Relaxed surfaces of NdCsCuTe3 (Cmcm)

Miller indices refer to the conventional cell with roughly a = 4.3 Å, b = 17.1 Å, c = 11.7 Å. A slab's termination, or an adsorbate's site, needn't be the most stable one. Unless it was free, the lattice is the bulk crystal's, which may come from another functional.

A (100) slab (12 Cs, 12 Cu, 12 Nd and 36 Te atoms), relaxed in r2SCAN+rVV10 with the first 24 atoms held:
72
Lattice="11.7181 0 0 0 17.001 0 0 0 27.0942" pbc="T T F"
Nd 0 0 12.476
Nd 5.859 0 12.476
Te 8.789 0.956 12.476
Cs 2.93 4.452 12.476
Te 6.66 6.353 12.476
Te 10.917 6.353 12.476
Cu 8.789 7.869 12.476
Cu 2.93 9.132 12.476
Te 0.801 10.648 12.476
Te 5.058 10.648 12.476
Cs 8.789 12.549 12.476
Te 2.93 16.045 12.476
Cu 2.93 0.631 14.619
Te 0.801 2.148 14.619
Te 5.058 2.148 14.619
Cs 8.789 4.049 14.619
Te 2.93 7.545 14.619
Nd 0 8.501 14.619
Nd 5.859 8.501 14.619
Te 8.789 9.456 14.619
Cs 2.93 12.952 14.619
Te 6.66 14.853 14.619
Te 10.917 14.853 14.619
Cu 8.789 16.37 14.619
Te 6.572 7.285 7.504
Te 11.005 7.285 7.504
Te 0.713 9.716 7.504
Te 5.146 9.716 7.504
Te 8.789 0.695 7.808
Te 2.93 16.306 7.808
Cs 2.93 4.549 7.989
Cs 8.789 12.452 7.989
Nd 0 0 8.398
Nd 5.859 0 8.398
Cu 8.789 8.024 8.476
Cu 2.93 8.977 8.476
Cs 8.789 3.98 10.056
Cs 2.93 13.021 10.056
Cu 2.93 0.597 10.232
Cu 8.789 16.404 10.232
Te 0.785 2.186 10.26
Te 5.074 2.186 10.26
Te 6.644 14.815 10.26
Te 10.933 14.815 10.26
Te 2.93 7.397 10.445
Nd 0 8.501 10.402
Nd 5.859 8.501 10.402
Te 8.789 9.604 10.445
Te 8.789 1.103 16.65
Te 2.93 15.898 16.65
Nd 0 0 16.692
Nd 5.859 0 16.692
Te 6.644 6.315 16.834
Te 10.933 6.315 16.834
Te 0.785 10.686 16.834
Te 5.074 10.686 16.834
Cu 8.789 7.904 16.862
Cu 2.93 9.097 16.862
Cs 2.93 4.52 17.038
Cs 8.789 12.481 17.038
Cu 2.93 0.476 18.618
Cu 8.789 16.525 18.618
Nd 0 8.501 18.696
Nd 5.859 8.501 18.696
Cs 8.789 3.952 19.105
Cs 2.93 13.049 19.105
Te 2.93 7.806 19.286
Te 8.789 9.195 19.286
Te 0.713 1.215 19.59
Te 5.146 1.215 19.59
Te 6.572 15.786 19.59
Te 11.005 15.786 19.59

A (010) slab (4 Cs, 4 Cu, 4 Nd and 12 Te atoms), relaxed in r2SCAN+rVV10:
24
Lattice="4.2857 0 0 0 11.7181 0 0 0 33.7838" pbc="T T F"
Cs 0 8.789 8.531
Te 2.143 6.641 10.504
Te 2.143 10.936 10.504
Te 0 2.93 11.557
Cu 2.143 8.789 12.009
Nd 0 0.032 12.643
Nd 0 5.827 12.643
Cu 2.143 2.93 13.16
Te 0 8.789 13.587
Te 2.143 0.847 14.765
Te 2.143 5.012 14.765
Cs 2.143 8.789 16.674
Cs 0 2.93 17.11
Te 0 6.706 19.019
Te 0 10.871 19.019
Te 2.143 2.93 20.197
Cu 0 8.789 20.624
Nd 2.143 5.891 21.141
Nd 2.143 11.686 21.141
Cu 0 2.93 21.775
Te 2.143 8.789 22.227
Te 0 0.782 23.28
Te 0 5.077 23.28
Cs 2.143 2.93 25.253

A (130) slab (8 Cs, 8 Cu, 8 Nd and 24 Te atoms), relaxed in r2SCAN+rVV10:
48
Lattice="10.6576 0 0 0 11.7181 0 0 0 29.2918" pbc="T T F"
Cs 1.167 8.789 8.569
Cu 7.425 8.789 8.846
Te 8.699 6.632 8.877
Te 8.699 10.945 8.877
Te 4.874 8.789 9.038
Te 6.198 2.93 9.744
Nd 5.872 5.993 9.833
Nd 5.872 11.584 9.833
Cs 10.259 2.93 9.889
Te 2.861 0.835 9.952
Te 2.861 5.024 9.952
Cu 3.897 2.93 11.046
Cu 4.838 8.789 11.734
Cs 9.158 8.789 12.095
Te 2.232 8.789 12.321
Te 6.052 6.683 12.762
Te 6.052 10.894 12.762
Nd 3.026 5.881 13.012
Nd 3.026 11.696 13.012
Te 0.013 0.845 13.245
Te 0.013 5.014 13.245
Cs 7.494 2.93 13.419
Te 3.732 2.93 13.659
Cu 1.144 2.93 14.314
Cu 2.076 8.789 14.977
Te 10.145 8.789 15.633
Cs 6.384 8.789 15.873
Te 3.206 6.704 16.047
Te 3.206 10.874 16.047
Nd 0.194 0.022 16.28
Nd 0.194 5.837 16.28
Te 7.825 0.824 16.53
Te 7.825 5.035 16.53
Te 0.987 2.93 16.971
Cs 4.719 2.93 17.197
Cu 9.039 2.93 17.558
Cu 9.98 8.789 18.245
Te 0.359 6.694 19.34
Te 0.359 10.883 19.34
Cs 3.619 8.789 19.403
Nd 8.006 0.134 19.458
Nd 8.006 5.725 19.458
Te 7.679 8.789 19.548
Te 9.004 2.93 20.253
Te 5.178 0.773 20.415
Cu 6.453 2.93 20.446
Te 5.178 5.086 20.415
Cs 2.053 2.93 20.723

A (131) slab (8 Cs, 8 Cu, 8 Nd and 24 Te atoms), relaxed in r2SCAN+rVV10 with the first 21 atoms held:
48
Lattice="10.6576 0 0 2.5851 12.2065 0 0 0 28.8845" pbc="T T F"
Te 6.25 0.736 12.224
Te 8.493 4.595 12.318
Cs 10.009 0.693 12.374
Nd 5.487 3.71 12.491
Cs 11.623 6.728 12.607
Te 2.482 2.825 12.664
Te 4.725 6.684 12.758
Cu 3.692 0.526 12.946
Te 8.493 8.682 13.51
Nd 5.487 9.335 14.131
Te 2.482 9.988 14.753
Cu 4.698 5.937 15.317
Te 6.25 11.986 15.505
Te 5.908 3.638 15.599
Cs 10.009 11.942 15.656
Nd 2.902 2.753 15.772
Te 10.555 1.868 15.945
Cs 9.038 5.771 15.889
Te 2.14 5.727 16.039
Cu 3.692 11.775 16.227
Te 5.908 7.724 16.791
Te 9.747 11.809 8.255
Te 9.017 1.733 8.693
Te 11.129 5.51 8.86
Cs 2.144 1.875 9.032
Cs 3.659 7.46 9.134
Cu 9.834 7.647 9.215
Te 5.281 3.718 9.272
Nd 8.212 4.769 9.346
Te 7.291 7.693 9.377
Te 11.107 9.787 9.654
Cu 6.645 1.631 9.845
Nd 8.153 10.222 10.935
Te 5.17 10.955 11.359
Cu 7.282 6.897 11.983
Nd 2.939 8.411 17.39
Te 10.5 8.972 18.164
Cu 1.998 4.941 18.608
Te 3.694 11.049 18.827
Nd 10.731 1.751 18.922
Te 3.08 2.6 18.939
Cu 11.82 10.997 18.969
Cs 7.333 11.067 18.992
Cs 6.277 4.431 19.231
Te 10.082 4.78 19.448
Te 7.899 0.807 19.602
Te 3.319 6.681 20.099
Nd 11.167 7.262 20.485

A (110) slab (6 Cs, 6 Cu, 6 Nd and 18 Te atoms), relaxed in r2SCAN+rVV10:
36
Lattice="8.7664 0 0 0 11.7181 0 0 0 28.5386" pbc="T T F"
Te 1.624 7.295 8.165
Te 1.624 10.282 8.165
Cs 3.854 2.93 8.738
Cu 8.528 8.789 8.708
Te 0.034 2.93 9.849
Te 6.604 8.789 10.147
Nd 8.141 5.977 10.266
Nd 8.141 11.6 10.266
Cs 3.252 8.789 11.319
Te 5.417 0.768 11.429
Te 5.417 5.091 11.429
Cu 6.861 2.93 11.801
Cu 7.814 8.789 12.542
Cs 2.439 2.93 12.901
Te 0.61 6.669 12.9
Te 0.61 10.908 12.9
Te 5.712 8.789 14.186
Nd 6.671 0 14.269
Nd 6.671 5.859 14.269
Te 7.63 2.93 14.353
Te 3.966 0.81 15.638
Te 3.966 5.049 15.638
Cs 2.137 8.789 15.638
Cu 5.529 2.93 15.997
Cu 6.481 8.789 16.738
Te 7.926 6.627 17.109
Te 7.926 10.95 17.109
Cs 1.324 2.93 17.219
Nd 5.202 0.118 18.273
Nd 5.202 5.741 18.273
Te 6.738 2.93 18.392
Te 4.542 8.789 18.689
Cu 4.815 2.93 19.831
Cs 0.722 8.789 19.801
Te 2.952 1.436 20.373
Te 2.952 4.423 20.373

A (011) slab (6 Cs, 6 Cu, 6 Nd and 18 Te atoms), relaxed in r2SCAN+rVV10:
36
Lattice="4.2857 0 0 0 20.6482 0 0 0 31.5687" pbc="T T F"
Te 2.143 6.077 8.748
Cu 0 4.79 8.802
Te 0 2.363 9.293
Te 2.143 11.718 10.315
Cs 0 8.543 10.891
Nd 0 13.912 10.941
Nd 2.143 3.881 11.099
Te 2.143 16.121 11.236
Cs 0 19.236 11.267
Te 2.143 1.317 12.839
Cu 2.143 11.717 12.94
Te 0 5.11 13.008
Cu 0 2.597 13.774
Te 0 13.039 13.811
Te 2.143 9.307 13.945
Te 0 18.791 15.184
Cs 2.143 15.666 15.462
Nd 2.143 0.349 15.784
Nd 0 10.673 15.784
Cs 2.143 5.68 16.107
Te 0 2.555 16.385
Te 2.143 12.039 17.624
Te 0 8.307 17.757
Cu 0 18.749 17.795
Cu 2.143 9.629 18.629
Te 0 16.235 18.561
Te 2.143 20.029 18.729
Cs 0 2.11 20.301
Te 2.143 5.225 20.333
Nd 2.143 17.465 20.47
Nd 0 7.434 20.627
Cs 0 12.803 20.677
Te 2.143 9.628 21.254
Te 0 18.983 22.276
Te 2.143 15.269 22.82
Cu 0 16.556 22.767

A (152) slab (10 Cs, 10 Cu, 10 Nd and 30 Te atoms), relaxed in r2SCAN+rVV10 with the first 30 atoms held:
60
Lattice="13.6768 0 0 6.7148 12.8723 0 0 0 30.9043" pbc="T T F"
Cu 8.248 11.885 12.577
Nd 3.605 2.026 13.027
Te 9.976 7.588 13.015
Nd 6.962 8.463 13.027
Te 17.625 9.337 13.04
Cu 5.676 5.04 13.477
Cs 14.515 11.47 13.49
Te 3.01 5.003 13.558
Te 6.618 2.611 13.678
Te 10.911 0.34 14.801
Te 7.556 10.82 14.921
Cs 9.729 4.352 14.99
Cu 18.568 10.783 15.002
Te 6.618 6.486 15.44
Nd 13.924 0.924 15.452
Nd 17.281 7.36 15.452
Te 14.268 8.235 15.465
Cu 2.318 3.938 15.902
Cs 11.157 10.368 15.915
Te 13.33 3.901 15.983
Te 3.261 1.508 16.103
Te 14.268 12.11 17.226
Te 17.876 9.717 17.346
Cs 6.371 3.25 17.414
Cu 15.21 9.68 17.427
Te 3.261 5.383 17.865
Nd 13.924 6.258 17.877
Te 10.911 7.132 17.889
Nd 17.281 12.694 17.877
Cu 12.638 2.835 18.327
Cs 1.506 0.595 8.614
Te 11.963 11.375 8.631
Te 14.139 12.818 9.805
Te 4.09 2.598 9.999
Cu 4.922 0.24 10.524
Te 7.39 10.422 10.527
Nd 7.057 3.079 10.746
Nd 10.269 9.761 10.802
Te 10.027 3.721 10.931
Te 6.267 6.054 11.135
Cs 17.867 12.674 11.113
Cu 8.77 5.816 11.605
Te 14.277 1.434 12.337
Cs 13.154 5.348 12.45
Te 10.897 11.895 12.707
Te 9.989 2.826 18.198
Cs 7.732 9.373 18.454
Te 13.571 0.415 18.567
Cu 12.116 8.905 19.299
Cs 3.019 2.046 19.791
Te 14.619 8.666 19.769
Te 10.859 11 19.974
Nd 10.617 4.959 20.102
Nd 13.829 11.641 20.159
Cu 9.249 1.609 20.38
Te 13.496 4.298 20.377
Te 16.796 12.122 20.905
Te 6.747 1.902 21.099
Cs 12.666 1.253 22.29
Te 8.923 3.345 22.273

A (132) slab (8 Cs, 8 Cu, 8 Nd and 24 Te atoms), relaxed in r2SCAN+rVV10 with the first 24 atoms held:
48
Lattice="10.6576 0 0 5.1702 13.5666 0 0 0 29.6205" pbc="T T F"
Te 11.42 12.361 12.356
Cs 15.18 12.282 12.491
Te 11.078 7.915 12.573
Cu 8.862 11.982 13.005
Te 2.482 0.715 13.288
Nd 5.487 1.616 13.334
Nd 8.073 8.399 13.334
Te 8.493 2.516 13.38
Cu 7.283 4.815 13.663
Te 5.067 8.882 14.095
Cs 11.623 4.515 14.177
Te 4.725 4.437 14.312
Te 8.835 10.639 15.308
Cs 12.594 10.56 15.443
Te 8.493 6.193 15.525
Cu 6.277 10.26 15.958
Te 5.067 12.559 16.24
Te 5.908 0.794 16.333
Nd 5.487 6.676 16.287
Nd 8.073 13.46 16.287
Cu 4.698 3.093 16.615
Te 13.14 7.16 17.048
Cs 9.038 2.793 17.13
Te 2.14 2.714 17.265
Te 11.739 12.233 8.252
Te 8.719 0.31 9.155
Cs 2.079 0.665 9.472
Cu 6.313 0.289 10.233
Te 11.096 4.179 10.173
Te 5.16 2.537 10.323
Nd 8.208 3.252 10.472
Nd 10.596 10.252 10.522
Te 7.706 10.631 11.023
Cs 3.609 6.153 11.103
Te 7.326 6.088 11.325
Cu 9.875 6.097 11.252
Te 6.234 8.987 18.295
Cu 3.685 8.978 18.368
Cs 9.951 8.923 18.517
Te 5.854 4.444 18.598
Nd 2.964 4.823 19.098
Nd 5.352 11.823 19.149
Te 8.4 12.538 19.297
Cu 2.077 1.22 19.388
Te 13.121 10.896 19.447
Cs 6.311 0.843 20.149
Te 10.328 1.199 20.465
Te 1.821 2.842 21.369

A (010) slab (8 Cs, 8 Cu, 8 Nd and 24 Te atoms), relaxed in r2SCAN+rVV10:
48
Lattice="8.5714 0 0 0 11.7181 0 0 0 33.7838" pbc="T T F"
Cs 8.555 8.789 8.448
Cs 6.368 2.93 8.87
Te 2.195 6.72 10.485
Te 6.383 6.652 10.459
Te 2.195 10.857 10.485
Te 6.383 10.925 10.459
Te 0.077 2.93 11.622
Te 4.194 2.93 11.664
Cu 2.147 8.789 12.048
Cu 6.42 8.789 11.997
Nd 0.005 5.865 12.591
Nd 0.005 11.713 12.591
Nd 4.284 0.005 12.654
Nd 4.284 5.854 12.654
Cu 6.433 2.93 13.172
Cu 2.124 2.93 13.301
Te 4.302 8.789 13.623
Te 8.555 8.789 13.602
Te 6.455 0.835 14.742
Te 6.455 5.024 14.742
Te 2.118 0.785 14.786
Te 2.118 5.074 14.786
Cs 2.141 8.789 16.709
Cs 6.43 8.789 16.706
Cs 4.287 2.93 17.075
Cs 8.57 2.93 17.078
Te 4.311 6.644 18.998
Te 8.545 6.695 19.042
Te 4.311 10.933 18.998
Te 8.545 10.883 19.042
Te 2.127 2.93 20.161
Te 6.445 2.93 20.181
Cu 4.304 8.789 20.483
Cu 8.567 8.789 20.612
Nd 2.145 5.864 21.13
Nd 2.145 11.713 21.13
Nd 6.424 0.005 21.193
Nd 6.424 5.854 21.193
Cu 4.282 2.93 21.735
Cu 0.008 2.93 21.787
Te 2.234 8.789 22.12
Te 6.352 8.789 22.162
Te 0.045 0.793 23.325
Te 4.234 0.861 23.299
Te 4.234 4.998 23.299
Te 0.045 5.066 23.325
Cs 0.06 8.789 24.913
Cs 6.444 2.93 25.336
